Relaxed crystal structures

CdI (P-3m1), relaxed in rev-vdW-DF2:
{"group": "P-3m1", "cell": {"a": 4.306, "c": 9.377}, "sites": [["Cd", "2c", 0, 0, 0.1425], ["I", "2d", "1/3", "2/3", 0.3187]]}

CdSiAs2 (I-42d), relaxed in rev-vdW-DF2:
{"group": "I-42d", "cell": {"a": 5.933, "c": 11.013}, "sites": [["Cd", "4a", 0, 0, 0], ["Si", "4b", 0, 0, 0.5], ["As", "8d", 0.2883, 0.25, 0.125]]}

MgCd2ZnTe4 (I-4), relaxed in rev-vdW-DF2:
{"group": "I-4", "cell": {"a": 6.441, "c": 12.872}, "sites": [["Mg", "2a", 0, 0, 0], ["Cd", "2b", 0, 0, 0.5], ["Cd", "2c", 0, 0.5, 0.25], ["Zn", "2d", 0, 0.5, 0.75], ["Te", "8g", 0.2349, 0.2592, 0.8713]]}

CdTe (F-43m), relaxed in rev-vdW-DF2:
{"group": "F-43m", "cell": {"a": 6.556}, "sites": [["Cd", "4a", 0, 0, 0], ["Te", "4c", 0.25, 0.25, 0.25]]}

CdAlSbTe (R3m), relaxed in rev-vdW-DF2:
{"group": "R3m", "cell": {"a": 4.471, "c": 22.295}, "sites": [["Cd", "3a", 0, 0, 0], ["Al", "3a", 0, 0, 0.4946], ["Sb", "3a", 0, 0, 0.125], ["Te", "3a", 0, 0, 0.6144]]}

CdAlSbTe (Pmn21), relaxed in rev-vdW-DF2:
{"group": "Pmn2_1", "cell": {"a": 4.46, "b": 9.02, "c": 6.391}, "sites": [["Cd", "2a", 0, 0.1489, 0], ["Al", "2a", 0, 0.6164, -0.0091], ["Sb", "2a", 0, 0.3877, 0.7249], ["Te", "2a", 0, 0.871, 0.7763]]}

MgCd2Te3 (Cc), relaxed in rev-vdW-DF2:
{"group": "Cc", "cell": {"a": 7.982, "b": 13.853, "c": 7.989, "beta": 108.99}, "sites": [["Mg", "4a", 0, 0.0831, 0], ["Cd", "4a", 0.0005, 0.2492, 0.5023], ["Cd", "4a", 0.0012, 0.4168, 0.0027], ["Te", "4a", 0.3715, 0.0838, 0.1263], ["Te", "4a", 0.3772, 0.2521, 0.626], ["Te", "4a", 0.3778, 0.4191, 0.1294]]}

Cd2ZnTe3 (Cc), relaxed in rev-vdW-DF2:
{"group": "Cc", "cell": {"a": 7.845, "b": 13.631, "c": 7.829, "beta": 109.19}, "sites": [["Cd", "4a", 0, 0.0844, 0], ["Cd", "4a", 0.002, 0.254, 0.4997], ["Zn", "4a", 0.0005, 0.4202, 0.9989], ["Te", "4a", 0.1168, 0.4249, 0.3609], ["Te", "4a", 0.1209, 0.2596, 0.882], ["Te", "4a", 0.1415, 0.0843, 0.3828]]}
